Relaxed crystal structures

HoFeSi3 (I4mm), relaxed in r2SCAN:
{"group": "I4mm", "cell": {"a": 4.011, "c": 9.614}, "sites": [["Ho", "2a", 0, 0, 0], ["Fe", "2a", 0, 0, 0.3413], ["Si", "2a", 0, 0, 0.5678], ["Si", "4b", 0, 0.5, 0.2425]]}

HoFeSi3 (Cmmm), relaxed in r2SCAN:
{"group": "Cmmm", "cell": {"a": 3.962, "b": 20.96, "c": 3.981}, "sites": [["Ho", "4j", 0, 0.1694, 0.5], ["Fe", "4i", 0, 0.3921, 0], ["Si", "4i", 0, 0.0575, 0], ["Si", "4i", 0, 0.2844, 0], ["Si", "4j", 0, 0.4427, 0.5]]}
